Relaxed point defects in GeSeS (P21/c)

Each is one defect in a periodic cell, named by the atoms that it adds and removes. Nearby atoms may have rearranged, and its site needn't be the most stable one. Unless it was free, the lattice is the bulk crystal's, which may come from another functional.

P in place of one Ge atom (Ge31PS32Se32, charge +1), relaxed in r2SCAN+rVV10:
96
Lattice="2.3062 8.4345 -11.754 -2.3062 8.4345 11.754 12.4117 8.4345 0.2689" pbc="T T T"
S 3.265 9.565 -9.002
Se 6.376 11.734 -8.781
Se 9.497 13.563 -8.598
S 12.523 15.69 -8.599
Ge 2.346 11.5 -8.126
Ge 8.576 11.478 -7.917
Ge 6.713 15.698 -6.524
Ge 12.892 15.689 -6.395
S 2.802 11.422 -5.955
Se 2.702 7.516 -5.866
Se 5.792 9.335 -5.831
S 5.78 13.81 -5.792
S 8.922 11.486 -5.713
S 11.992 13.787 -5.655
Se 8.914 15.951 -5.667
Se 11.983 17.776 -5.708
Ge 1.785 9.59 -5.157
Ge 7.997 9.597 -4.981
Ge 6.136 13.816 -3.591
Ge 12.325 13.804 -3.45
S 2.166 9.62 -2.96
Se 5.211 11.738 -2.889
Se 2.125 13.585 -2.868
S 5.208 15.706 -2.851
Se 2.094 5.069 -2.786
S 5.195 7.26 -2.849
S 8.338 9.585 -2.773
Se 11.376 11.7 -2.809
S 8.357 18.026 -2.774
Se 11.408 20.186 -2.757
Se 8.338 13.559 -2.731
S 11.404 15.696 -2.74
Ge 1.148 2.968 -2.251
Ge 1.209 11.485 -2.195
Ge 7.413 11.478 -2.042
Ge 7.424 19.911 -2.04
Ge 5.568 7.268 -0.652
Ge 5.567 15.7 -0.649
Ge 11.772 15.702 -0.54
Ge 11.749 24.11 -0.535
S 1.455 2.895 0.039
Se 1.562 7.516 0.046
Se 4.64 9.346 0.04
S 1.579 11.476 0.004
Se 4.656 17.791 0.038
S 4.653 5.373 0.09
S 4.593 13.834 0.091
Se 1.544 16.073 0.086
Se 7.772 7.528 0.222
Se 10.921 9.375 0.226
S 7.791 11.479 0.16
S 10.835 13.808 0.182
Se 7.766 15.949 0.209
Se 10.846 17.775 0.155
S 7.785 19.924 0.163
S 10.853 22.247 0.223
P 0.614 1.151 0.72
Ge 0.638 9.596 0.743
Ge 6.835 9.608 0.907
Ge 6.859 18.037 0.901
Ge 4.992 5.39 2.296
Ge 4.979 13.821 2.292
Ge 11.177 13.824 2.38
Ge 11.186 22.251 2.444
Se 0.99 5.113 2.934
S 1.006 9.588 2.944
S 4.046 7.268 3.027
Se 4.061 11.735 2.978
Se 0.976 13.567 3.016
S 4.058 15.71 3.035
S 7.197 9.605 3.106
Se 10.251 11.729 3.075
Se 7.181 13.569 3.148
S 10.253 15.696 3.143
S 7.204 18.027 3.104
Se 10.275 20.16 3.093
Ge 0.068 11.467 3.681
Ge 6.258 11.488 3.846
Ge 4.414 15.69 5.237
Ge 10.621 15.679 5.347
Se 0.418 7.499 5.918
Se 3.486 9.345 5.92
S 0.425 11.48 5.887
S 6.619 11.488 6.046
S 3.477 13.807 5.968
Se 9.703 17.766 6.025
S 9.665 13.808 6.094
Se 6.618 15.952 6.088
Ge -0.501 9.582 6.593
Ge 5.687 9.599 6.779
Ge 3.83 13.811 8.17
Ge 10.031 13.819 8.292
S -0.156 9.553 8.813
Se 2.914 11.727 8.862
Se 6.032 13.566 9.027
S 9.111 15.733 9.034

P in place of one Ge atom (Ge15PS16Se16, charge +1), relaxed in HSE06:
48
Lattice="5.0527 -8.4345 6.0115 5.0527 8.4345 6.0115 -2.3062 0 11.754" pbc="T T T"
S 0.969 1.156 2.737
Ge 4.392 7.251 5.249
Se 0.417 -0.892 5.835
S 3.493 -3.045 5.982
Se 3.5 0.882 5.963
S 3.527 5.39 6.02
Ge 5.691 1.17 6.793
Ge 3.84 -3.034 8.169
Ge 3.84 5.394 8.233
S -0.128 1.143 8.78
Se 2.907 -5.106 8.853
Se 2.922 3.322 8.884
Se 6.052 -3.344 8.958
S 2.926 -1.176 8.952
S 6.05 1.176 8.988
Se 6.026 5.122 9.067
Ge 5.096 -5.373 9.643
Ge 5.109 3.04 9.729
Ge 3.303 -1.172 11.143
Ge 3.24 7.263 11.121
S 5.544 -5.454 11.808
Se -0.765 -0.756 11.823
Se 2.362 0.887 11.829
S 2.382 -3.049 11.889
S 5.474 3.049 11.921
S 2.335 5.396 11.905
Se 5.482 -0.878 12.002
Se 8.623 0.927 12.033
Ge 4.557 -7.286 12.59
Ge 4.541 1.187 12.678
Ge 2.694 -3.048 14.089
Ge 2.686 5.412 14.093
Se 1.721 -5.128 14.709
S 1.774 -1.177 14.818
Se 1.761 3.351 14.774
S 7.891 -1.196 14.948
S 4.894 1.21 14.869
Se 4.86 -3.401 14.987
Se 4.858 5.156 14.976
Ge 3.893 -5.478 15.512
Ge 3.947 3.066 15.625
Ge 2.124 -1.17 17.013
S 4.192 -5.54 17.79
Se 4.311 -0.889 17.846
Se 7.396 0.896 17.842
S 4.301 3.05 17.814
P 3.361 -7.269 18.483
S 6.79 -1.137 20.84

P in place of one Ge atom (Ge15PS16Se16, atomic moments summing to 0.6 μB), loosely relaxed in HSE06:
48
Lattice="5.0527 -8.4345 6.0115 5.0527 8.4345 6.0115 -2.3062 0 11.754" pbc="T T T"
S 1.257 1.278 2.873
Se 0.441 -0.858 5.897
Se 3.489 0.895 5.93
S 3.534 -3.049 6.012
S 3.527 5.416 5.972
P 5.515 -7.193 6.906
Ge 3.897 -3.066 8.204
Ge 3.857 5.422 8.167
Se 3.038 -5.178 8.845
S -0.172 1.151 8.837
Se 2.917 3.359 8.847
S 6.045 1.186 8.941
Se 6.095 -3.279 9.042
S 2.902 -1.23 8.953
Se 6.041 5.123 9.012
Ge 5.225 -5.372 9.714
Ge 5.105 3.054 9.68
Ge 3.254 -1.19 11.15
Ge 3.294 7.297 11.1
Ge 9.382 -1.081 11.252
Se 8.338 0.942 11.719
Se 2.34 0.883 11.831
S 5.526 -5.386 11.914
S 2.319 -3.057 11.904
Se 5.459 -0.901 11.928
S 5.442 3.055 11.874
S 2.389 5.424 11.863
Se -0.894 -0.688 11.988
Ge 4.564 -7.25 12.645
Ge 4.546 1.168 12.62
Ge 2.664 -3.072 14.1
Ge 2.756 5.423 14.058
Se 1.811 3.356 14.704
Se 1.696 -5.135 14.752
S 1.745 -1.188 14.819
S 4.925 1.189 14.81
S 7.986 -1.133 14.917
Se 4.943 5.119 14.896
Se 4.824 -3.395 15.007
Ge 3.859 -5.471 15.618
Ge 3.991 3.056 15.554
Ge 2.121 -1.168 17.008
S 4.21 -5.538 17.84
Se 4.317 -0.875 17.815
Se 7.428 0.925 17.815
S 4.312 3.052 17.752
Ge 3.38 1.186 18.503
S 6.862 -1.147 20.797

P in place of one Ge atom (Ge15PS16Se16, charge -1), loosely relaxed in HSE06:
48
Lattice="5.0527 -8.4345 6.0115 5.0527 8.4345 6.0115 -2.3062 0 11.754" pbc="T T T"
S 1.459 1.323 3
Se 3.468 0.915 5.862
S 3.498 5.466 5.924
S 3.568 -3.051 6.047
Se 0.448 -0.828 5.96
P 5.31 -7.176 7.128
Ge 3.872 5.449 8.101
Ge 3.977 -3.1 8.239
Se 3.172 -5.234 8.849
Se 2.919 3.385 8.785
S -0.235 1.151 8.908
S 6.037 1.183 8.894
S 2.923 -1.284 8.969
Se 6.049 5.113 8.959
Se 6.156 -3.256 9.122
Ge 5.096 3.053 9.633
Ge 5.357 -5.4 9.795
Ge 3.335 7.329 11.078
Ge 3.228 -1.227 11.174
Ge 9.344 -0.985 11.218
Se 8.227 0.986 11.401
Se 2.313 0.855 11.833
S 5.391 3.052 11.832
S 2.449 5.437 11.804
S 2.278 -3.088 11.915
Se 5.447 -0.927 11.899
S 5.498 -5.336 12.017
Se -1.03 -0.661 12.143
Ge 4.537 1.144 12.576
Ge 4.551 -7.221 12.713
Ge 2.842 5.42 14.003
Ge 2.625 -3.122 14.119
Se 1.864 3.363 14.631
Se 1.635 -5.162 14.794
S 1.719 -1.216 14.815
S 4.932 1.161 14.766
Se 5.032 5.07 14.825
S 8.053 -1.084 14.888
Se 4.76 -3.437 15.072
Ge 4.027 3.044 15.505
Ge 3.766 -5.5 15.754
Ge 2.111 -1.167 16.997
S 4.307 3.06 17.706
Se 4.308 -0.848 17.786
Se 7.444 0.945 17.8
S 4.119 -5.578 17.939
Ge 3.346 1.207 18.466
S 6.968 -1.163 20.744

I in place of one Se atom (Ge16IS16Se15, charge -1), relaxed in r2SCAN+rVV10:
48
Lattice="5.0527 -8.4345 6.0115 5.0527 8.4345 6.0115 -2.3062 0 11.754" pbc="T T T"
S 1.331 1.483 2.883
Ge 4.489 7.257 5.347
Se 3.499 0.952 5.91
S 3.545 -2.984 5.953
Se 0.301 -0.929 5.966
S 3.487 5.399 6.064
Ge 3.815 -3.038 8.178
Ge 3.788 5.379 8.265
Se 2.8 -5.056 8.644
S 2.889 -1.108 8.895
S -0.137 1.16 8.937
S 6.089 1.163 8.921
Se 2.906 3.257 8.87
I 6.188 -3.017 9.036
Se 6.013 5.132 9.056
Ge 5.123 3.019 9.686
Ge 4.255 -6.734 9.823
Ge 3.257 -1.126 11.086
S 5.166 -5.551 11.702
S 2.359 -3.041 11.791
Se -0.646 -0.944 11.844
Se 2.35 0.945 11.833
Se 5.468 -0.866 11.935
S 5.506 3.057 11.875
S 2.255 5.307 11.946
Se 8.647 0.901 12.079
Ge -1.503 1.174 12.559
Ge 4.564 1.201 12.653
Ge 4.446 -7.289 12.784
Ge 2.699 -3.043 13.992
Ge 2.708 5.396 14.13
Se 1.774 -5.105 14.74
S 1.739 -1.163 14.712
Se 4.922 -3.32 14.78
S 4.958 1.183 14.842
Se 4.966 5.157 14.821
Se 1.832 3.319 14.864
S 7.842 -1.217 15.021
Ge 3.993 -5.357 15.584
Ge 4.076 3.096 15.583
Ge 2.119 -1.112 16.916
Ge 8.176 -1.213 17.242
Se 4.347 -0.823 17.668
S 4.346 -5.328 17.758
S 4.383 3.1 17.792
Se 7.198 0.737 18.177
Ge 3.418 1.209 18.468
S 6.887 -1.137 20.918

I in place of one Se atom (Ge16IS16Se15, atomic moments summing to 0.7 μB), relaxed in r2SCAN+rVV10:
48
Lattice="5.0527 -8.4345 6.0115 5.0527 8.4345 6.0115 -2.3062 0 11.754" pbc="T T T"
S 0.992 1.152 2.994
Ge 4.286 -1.118 5.178
S 3.203 -2.937 5.847
Se 3.466 0.991 5.922
Se 0.389 -0.876 6.001
S 3.54 5.362 6.027
Ge 5.677 -7.254 6.8
Ge 5.675 1.153 6.771
Ge 3.767 -2.939 8.035
Ge 3.868 5.396 8.229
Se 2.919 -5.093 8.781
S 2.797 -1.075 8.916
S -0.185 1.211 8.913
Se 2.934 3.32 8.911
S 6.052 1.143 8.971
Se 6.073 5.124 9.053
I 6.397 -3.264 9.233
Ge 5.147 3.038 9.725
Ge 5.031 -5.455 9.76
Ge 3.248 -1.113 11.086
Ge 3.244 7.251 11.169
S 2.346 -3.015 11.831
Se -0.711 -0.876 11.849
Se 5.468 -0.911 11.942
Se 2.383 0.965 11.858
S 5.536 3.042 11.919
S 2.369 5.338 11.903
S 5.376 -5.376 11.961
Se 8.536 0.879 11.968
Ge 4.475 -7.265 12.729
Ge 4.6 1.169 12.675
Ge 2.668 -3 14.035
Ge 2.782 5.343 14.096
Se 1.732 -5.081 14.723
S 1.731 -1.095 14.717
Se 1.898 3.252 14.801
Se 4.858 -3.275 14.926
S 5.04 1.137 14.859
Se 4.987 5.113 14.931
S 7.959 -1.166 14.977
Ge 3.911 -5.339 15.62
Ge 4.104 3.013 15.62
Ge 2.142 7.25 17.031
S 4.235 -5.328 17.834
Se 4.191 -0.956 17.8
S 4.399 3.004 17.827
Se 7.33 0.866 17.905
S 6.888 -1.195 20.831

I in place of one Se atom (Ge32IS32Se31, charge +1), relaxed in r2SCAN+rVV10:
96
Lattice="2.3062 8.4345 -11.754 -2.3062 8.4345 11.754 12.4117 8.4345 0.2689" pbc="T T T"
S 3.305 9.57 -8.798
Se 6.434 11.715 -8.802
Se 9.55 13.552 -8.608
S 12.573 15.697 -8.589
Ge 2.275 11.324 -7.984
Ge 8.629 11.468 -7.913
Ge 6.748 15.688 -6.522
Ge 12.934 15.687 -6.391
Se 2.723 7.517 -5.789
Se 5.808 9.35 -5.845
S 2.703 11.482 -5.823
S 5.813 13.798 -5.793
S 8.953 11.484 -5.71
Se 8.941 15.954 -5.662
Se 12.015 17.784 -5.713
S 11.993 13.814 -5.64
Ge 1.783 9.569 -5.065
Ge 8.009 9.598 -4.981
Ge 6.147 13.811 -3.583
Ge 12.356 13.826 -3.44
S 5.215 7.265 -2.858
S 2.17 9.596 -2.879
Se 5.226 11.729 -2.896
Se 2.138 13.556 -2.86
S 5.215 15.698 -2.854
Se 2.145 5.143 -2.845
S 8.363 9.59 -2.779
S 8.361 18.021 -2.775
Se 11.433 11.746 -2.743
Se 8.35 13.559 -2.732
S 11.398 15.709 -2.713
Se 11.424 20.151 -2.746
Ge 1.226 3.058 -2.169
Ge 1.213 11.48 -2.152
Ge 7.43 11.474 -2.045
Ge 7.427 19.909 -2.042
Ge 5.58 7.267 -0.659
Ge 5.569 15.69 -0.65
Ge 11.766 15.728 -0.52
Ge 11.761 24.108 -0.504
S 1.584 3.035 0.042
Se 4.652 9.344 0.039
S 1.575 11.484 0.048
Se 4.653 17.774 0.037
S 4.654 5.375 0.082
Se 1.558 7.526 0.068
S 4.633 13.804 0.083
Se 1.557 15.935 0.084
Se 7.776 7.521 0.212
Se 10.84 9.337 0.167
S 7.78 11.491 0.16
S 10.826 13.802 0.199
Se 7.773 15.943 0.204
Se 10.837 17.778 0.21
S 7.792 19.912 0.16
S 10.825 22.229 0.232
Ge 0.628 1.147 0.729
Ge 0.636 9.608 0.789
Ge 6.852 9.602 0.898
Ge 6.856 18.028 0.894
Ge 5.055 5.37 2.274
Ge 4.981 13.816 2.284
Ge 10.97 13.859 2.389
Ge 11.202 22.243 2.431
I 1.087 5.209 3.009
S 4.106 7.252 3.021
S 1.007 9.591 2.986
Se 4.065 11.731 2.978
Se 0.988 13.564 3.028
S 4.066 15.709 3.022
S 7.221 9.606 3.101
Se 10.227 11.733 3.134
S 7.226 18.008 3.097
Se 10.284 20.16 3.123
Se 7.181 13.565 3.163
S 10.233 15.759 3.206
Ge 0.07 11.481 3.719
Ge 6.259 11.476 3.845
Ge 4.419 15.696 5.227
Ge 10.588 15.706 5.438
Se 3.506 9.332 5.902
S 0.439 11.49 5.92
Se 0.385 7.517 6.003
S 6.627 11.486 6.044
S 3.48 13.812 5.957
S 9.663 13.806 6.12
Se 6.619 15.949 6.091
Se 9.685 17.802 6.072
Ge -0.517 9.625 6.659
Ge 5.7 9.596 6.779
Ge 3.84 13.81 8.16
Ge 10.032 13.804 8.33
Se 2.923 11.724 8.846
S -0.153 9.603 8.858
Se 6.038 13.559 9.024
S 9.099 15.693 9.049

I in place of one Se atom (Ge16IS16Se15, charge +1), loosely relaxed in HSE06:
48
Lattice="5.0527 -8.4345 6.0115 5.0527 8.4345 6.0115 -2.3062 0 11.754" pbc="T T T"
S 0.997 1.152 2.926
Se 0.421 -0.882 5.919
S 3.489 -3.052 5.969
Se 3.489 0.893 5.974
S 3.514 5.376 5.982
Ge 5.691 1.179 6.787
Ge 3.632 -2.986 8.146
Ge 3.853 5.387 8.18
S -0.152 1.179 8.842
Se 2.877 -5.09 8.885
Se 2.919 3.328 8.864
I 6.124 -3.259 9.009
S 2.895 -1.101 8.972
S 6.055 1.176 8.975
Se 6.036 5.105 9.027
Ge 5.105 3.044 9.708
Ge 5.013 -5.548 9.759
Ge 3.282 7.265 11.096
Ge 3.239 -1.155 11.191
Se -0.739 -0.895 11.808
S 5.441 -5.391 11.907
S 2.318 -3.038 11.884
Se 2.332 0.913 11.86
Se 8.547 0.876 11.925
S 5.46 3.053 11.902
S 2.372 5.393 11.855
Se 5.439 -0.884 11.984
Ge 4.529 -7.287 12.673
Ge 4.535 1.195 12.666
Ge 2.752 5.387 14.039
Ge 2.688 -3.042 14.079
Se 1.82 3.318 14.712
Se 1.762 -5.102 14.766
S 1.74 -1.173 14.811
Se 4.886 -3.329 14.891
S 7.964 -1.175 14.921
S 4.931 1.185 14.853
Se 4.92 5.111 14.93
Ge 3.955 -5.384 15.582
Ge 3.988 3.042 15.608
Ge 2.108 -1.142 16.994
Ge 2.126 7.245 16.988
S 4.322 -5.399 17.778
Se 4.299 -0.883 17.818
Se 7.411 0.9 17.804
S 4.313 3.049 17.8
Ge 3.374 -7.272 18.478
S 6.84 -1.192 20.8

I in place of one Se atom (Ge16IS16Se15, atomic moments summing to 0.7 μB), relaxed in HSE06:
48
Lattice="5.0527 -8.4345 6.0115 5.0527 8.4345 6.0115 -2.3062 0 11.754" pbc="T T T"
S 0.991 1.174 2.97
Ge 4.299 -1.121 5.191
S 3.216 -2.92 5.873
Se 3.47 0.973 5.922
Se 0.386 -0.859 5.995
S 3.545 5.374 6.049
Ge 5.672 -7.245 6.785
Ge 5.67 1.152 6.756
Ge 3.789 -2.918 8.05
Ge 3.873 5.397 8.243
Se 2.94 -5.066 8.775
S 2.786 -1.088 8.942
S -0.193 1.224 8.892
S 6.042 1.16 8.948
Se 2.935 3.333 8.908
Se 6.067 5.11 9.057
I 6.397 -3.299 9.244
Ge 5.037 -5.447 9.742
Ge 5.135 3.036 9.712
Ge 3.245 -1.122 11.102
Ge 3.252 7.248 11.181
S 5.359 -5.395 11.936
S 2.348 -3.009 11.855
Se -0.711 -0.855 11.852
Se 5.457 -0.896 11.928
Se 2.38 0.943 11.863
S 5.523 3.033 11.898
S 2.38 5.353 11.928
Se 8.541 0.857 11.976
Ge 4.462 -7.266 12.719
Ge 4.589 1.173 12.656
Ge 2.677 -2.997 14.049
Ge 2.789 5.344 14.112
Se 1.74 -5.065 14.722
S 1.74 -1.109 14.74
S 5.037 1.155 14.83
Se 1.897 3.269 14.807
Se 4.853 -3.286 14.927
Se 4.988 5.099 14.924
S 7.965 -1.181 14.998
Ge 3.906 -5.339 15.609
Ge 4.096 3.012 15.599
Ge 2.154 7.243 17.048
S 4.232 -5.336 17.813
Se 4.191 -0.949 17.807
S 4.387 2.987 17.797
Se 7.331 0.851 17.903
S 6.886 -1.218 20.859

I in place of one Se atom (Ge16IS16Se15, charge -1), relaxed in HSE06:
48
Lattice="5.0527 -8.4345 6.0115 5.0527 8.4345 6.0115 -2.3062 0 11.754" pbc="T T T"
S 1.312 1.542 2.862
Ge 4.494 7.254 5.356
Se 3.52 0.948 5.889
S 3.549 -2.987 5.973
Se 0.288 -0.917 5.975
S 3.487 5.411 6.075
Ge 3.832 -3.039 8.188
Ge 3.793 5.384 8.268
Se 2.815 -5.051 8.634
S 2.907 -1.13 8.918
S -0.147 1.169 8.903
S 6.085 1.181 8.899
Se 2.909 3.279 8.88
I 6.176 -3.022 9.075
Se 6.002 5.116 9.051
Ge 5.115 3.017 9.677
Ge 4.232 -6.748 9.811
Ge 3.259 -1.134 11.101
Ge 3.132 7.218 11.24
S 5.15 -5.555 11.66
S 2.353 -3.023 11.822
Se -0.649 -0.912 11.824
Se 2.359 0.93 11.834
Se 5.46 -0.86 11.921
S 5.504 3.041 11.856
S 2.269 5.316 11.967
Se 8.655 0.871 12.118
Ge -1.507 1.186 12.548
Ge 4.562 1.198 12.639
Ge 4.437 -7.28 12.756
Ge 2.707 -3.037 14.012
Ge 2.716 5.397 14.142
Se 1.79 -5.097 14.719
Se 4.91 -3.327 14.808
S 1.744 -1.179 14.751
S 4.96 1.199 14.818
Se 4.963 5.113 14.799
Se 1.824 3.342 14.881
S 7.845 -1.229 15.04
Ge 3.986 -5.366 15.569
Ge 4.061 3.083 15.577
Ge 2.126 -1.123 16.944
S 4.357 -5.341 17.733
Se 4.346 -0.797 17.667
S 4.386 3.092 17.775
Se 7.204 0.72 18.172
Ge 3.415 1.219 18.456
S 6.882 -1.156 20.935

Te in place of one Ge atom (Ge15S16Se16Te, charge +2), relaxed in r2SCAN+rVV10:
48
Lattice="5.0527 -8.4345 6.0115 5.0527 8.4345 6.0115 -2.3062 0 11.754" pbc="T T T"
S 1.134 1.158 3.138
Ge 4.399 -1.105 5.249
S 3.523 -3.029 5.963
Se 0.331 -0.931 5.95
Se 3.459 0.953 5.985
S 3.269 5.305 6.041
Ge 5.652 1.218 6.848
Ge 3.88 -3.062 8.164
Ge 3.722 5.417 8.229
Se 2.95 -5.161 8.836
S 2.971 -1.164 8.903
S -0.17 1.188 8.936
S 6.064 1.265 9.045
Se 2.879 3.329 8.972
Se 5.958 5.245 9.023
Se 6.06 -3.339 9.094
Ge 5.093 -5.379 9.796
Ge 5.108 3.145 9.768
Se -0.568 -1.992 10.886
Ge 3.385 -1.119 11.094
Se 2.415 0.961 11.75
S 2.484 -3.01 11.848
S 2.28 5.342 11.771
S 5.457 -5.433 11.993
Se 5.554 -0.793 12.007
Se 8.956 0.678 12.007
S 5.514 3.158 11.985
Te -1.049 1.017 12.51
Ge 4.488 -7.305 12.73
Ge 4.58 1.259 12.684
Ge 2.382 5.378 13.953
Ge 2.714 -2.959 14.064
Se 1.765 -5.054 14.698
S 1.754 -1.086 14.786
Se 1.65 3.292 14.781
S 7.844 -1.11 14.941
S 4.894 1.246 14.9
Se 4.738 5.227 14.89
Se 4.904 -3.245 14.955
Ge 3.949 -5.323 15.551
Ge 3.833 3.015 15.677
Ge 2.107 6.951 16.862
Ge 8.22 -1.126 17.133
S 4.235 -5.157 17.809
Se 4.297 -0.828 17.85
Se 7.32 0.919 17.935
S 4.219 3.143 17.851
S 6.559 -1.198 20.76

Te in place of one Ge atom (Ge15S16Se16Te), loosely relaxed in r2SCAN+rVV10:
48
Lattice="5.0527 -8.4345 6.0115 5.0527 8.4345 6.0115 -2.3062 0 11.754" pbc="T T T"
S 1.535 1.351 3.311
Ge 4.364 -1.145 5.269
Se 3.454 0.953 5.945
S 3.439 5.359 5.873
Se 0.459 -0.818 6.041
S 3.503 -3.052 6.054
Ge 5.665 1.202 6.75
Te 5.062 -7.245 7.217
Ge 3.876 5.408 8.064
Ge 3.996 -3.062 8.236
Se 2.898 3.367 8.801
Se 3.222 -5.214 8.947
S 5.992 1.145 8.947
S 2.884 -1.271 8.95
S -0.282 1.17 8.981
Se 6.051 5.095 8.964
Se 6.195 -3.206 9.114
Ge 5.079 3.043 9.682
Ge 5.438 -5.316 9.959
Ge 3.381 7.362 11.05
Ge 3.176 -1.213 11.164
Se 8.191 0.854 11.337
S 2.493 5.428 11.698
Se 2.286 0.89 11.821
S 2.205 -3.071 11.909
S 5.419 3.04 11.885
Se 5.385 -0.975 11.964
Se -1.007 -0.854 11.99
S 5.452 -5.228 12.182
Ge 4.511 1.136 12.619
Ge 4.547 -7.189 12.768
Ge 2.877 5.377 13.903
Ge 2.561 -3.067 14.115
Se 1.86 3.354 14.582
Se 1.59 -5.139 14.773
S 1.643 -1.167 14.832
S 8.106 -1.057 14.826
S 4.922 1.129 14.814
Se 5.032 5.077 14.853
Se 4.715 -3.342 15.091
Ge 4.017 3.034 15.529
Ge 3.739 -5.428 15.73
S 4.303 3.075 17.741
Se 4.281 -0.876 17.8
Se 7.459 0.979 17.77
S 4.052 -5.426 17.944
S 6.975 -1.187 20.612
Ge 7.041 -1.164 22.83

Te in place of one Ge atom (Ge15S16Se16Te, charge +1, atomic moments summing to 0.6 μB), relaxed in r2SCAN+rVV10:
48
Lattice="5.0527 -8.4345 6.0115 5.0527 8.4345 6.0115 -2.3062 0 11.754" pbc="T T T"
S 1.092 1.122 3.143
Ge 4.382 -1.118 5.242
S 3.493 -3.035 5.961
Se 0.341 -0.91 6.001
Se 3.454 0.943 5.978
S 3.238 5.379 6.035
Ge 5.654 1.204 6.824
Ge 3.878 -3.078 8.161
Ge 3.739 5.409 8.204
Se 2.941 -5.166 8.84
S 2.968 -1.178 8.888
S -0.189 1.221 8.941
Se 2.866 3.329 8.944
S 6.043 1.226 9.023
Se 5.964 5.19 9.015
Se 6.065 -3.359 9.071
Ge 5.087 3.106 9.747
Ge 5.099 -5.406 9.779
Ge 3.353 -1.137 11.081
Se -0.62 -1.806 11.246
Se 2.389 0.942 11.744
S 2.439 -3.021 11.831
S 2.288 5.366 11.796
S 5.435 -5.405 11.985
Se 5.527 -0.822 11.984
Se 8.956 0.772 11.975
S 5.495 3.118 11.953
Te -1.035 1.007 12.477
Ge 4.478 -7.275 12.739
Ge 4.562 1.232 12.679
Ge 2.692 -2.964 14.043
Ge 2.538 5.365 13.989
Se 1.759 -5.049 14.707
S 1.723 -1.099 14.781
Se 1.683 3.292 14.758
Se 4.81 5.119 14.828
Se 4.891 -3.219 14.904
S 4.872 1.199 14.887
S 7.9 -1.11 14.953
Ge 3.948 -5.283 15.587
Ge 3.874 3.034 15.637
Ge 2.157 7.018 16.911
Ge 8.244 -1.131 17.151
S 4.226 -5.079 17.811
Se 4.28 -0.856 17.841
S 4.223 3.118 17.827
Se 7.322 0.924 17.921
S 6.636 -1.23 20.779

Te in place of one Ge atom (Ge15S16Se16Te, charge +2), loosely relaxed in HSE06:
48
Lattice="5.0527 -8.4345 6.0115 5.0527 8.4345 6.0115 -2.3062 0 11.754" pbc="T T T"
S 1.123 1.189 3.092
Ge 4.401 -1.113 5.268
S 3.524 -3.022 5.987
Se 0.335 -0.906 5.955
Se 3.459 0.935 5.987
S 3.29 5.315 6.056
Ge 5.642 1.215 6.829
Ge 3.876 -3.057 8.177
Ge 3.742 5.416 8.24
Se 2.945 -5.144 8.839
S 2.961 -1.184 8.936
S -0.179 1.207 8.914
S 6.062 1.276 9.012
Se 2.883 3.344 8.97
Se 5.961 5.223 9.026
Se 6.047 -3.343 9.083
Ge 5.102 3.137 9.744
Ge 5.078 -5.369 9.778
Se -0.564 -1.99 10.884
Ge 3.386 -1.128 11.115
Se 2.409 0.938 11.759
S 2.302 5.354 11.791
S 2.496 -3.005 11.879
S 5.492 3.146 11.95
S 5.447 -5.443 11.962
Se 5.551 -0.776 11.995
Se 8.983 0.659 12.017
Te -1.059 1.023 12.494
Ge 4.478 -7.295 12.718
Ge 4.566 1.263 12.659
Ge 2.397 5.382 13.964
Ge 2.719 -2.959 14.087
Se 1.765 -5.041 14.708
S 1.756 -1.103 14.815
Se 1.661 3.303 14.775
S 4.893 1.28 14.867
Se 4.714 5.232 14.914
Se 4.896 -3.252 14.976
S 7.865 -1.128 14.963
Ge 3.939 -5.322 15.541
Ge 3.828 3.02 15.67
Ge 2.13 6.939 16.872
Ge 8.241 -1.128 17.147
S 4.215 -5.178 17.795
Se 4.29 -0.816 17.841
S 4.219 3.125 17.829
Se 7.323 0.899 17.938
S 6.569 -1.219 20.783

Te in place of one Ge atom (Ge15S16Se16Te, charge +1, atomic moments summing to 0.6 μB), relaxed in HSE06:
48
Lattice="5.0527 -8.4345 6.0115 5.0527 8.4345 6.0115 -2.3062 0 11.754" pbc="T T T"
S 1.098 1.185 3.088
Ge 4.385 -1.126 5.259
S 3.496 -3.027 5.987
Se 0.343 -0.886 5.988
Se 3.452 0.923 5.98
S 3.256 5.393 6.058
Ge 5.647 1.205 6.799
Ge 3.864 -3.066 8.177
Ge 3.75 5.405 8.222
Se 2.927 -5.141 8.852
S 2.951 -1.187 8.92
S -0.194 1.236 8.917
S 6.045 1.237 8.985
Se 2.871 3.336 8.951
Se 5.968 5.167 9.003
Se 6.043 -3.355 9.062
Ge 5.087 3.097 9.724
Ge 5.076 -5.382 9.768
Ge 3.351 -1.139 11.102
Ge 3.203 7.294 11.153
Se -0.598 -1.804 11.254
Se 2.385 0.921 11.766
S 2.298 5.377 11.823
S 2.453 -3.013 11.861
S 5.487 3.102 11.919
S 5.426 -5.417 11.96
Se 5.521 -0.809 11.968
Se 8.958 0.75 11.984
Te -1.069 1.037 12.461
Ge 4.469 -7.271 12.723
Ge 4.556 1.234 12.655
Ge 2.558 5.367 14.007
Ge 2.695 -2.96 14.065
Se 1.764 -5.039 14.711
S 1.723 -1.114 14.81
Se 1.698 3.304 14.76
Se 4.799 5.118 14.846
Se 4.882 -3.23 14.928
S 4.873 1.212 14.853
S 7.907 -1.131 14.976
Ge 3.939 -5.289 15.568
Ge 3.881 3.033 15.615
Ge 2.191 7.001 16.927
S 4.209 -5.111 17.797
Se 4.274 -0.846 17.829
S 4.23 3.096 17.796
Se 7.327 0.9 17.925
S 6.652 -1.247 20.806
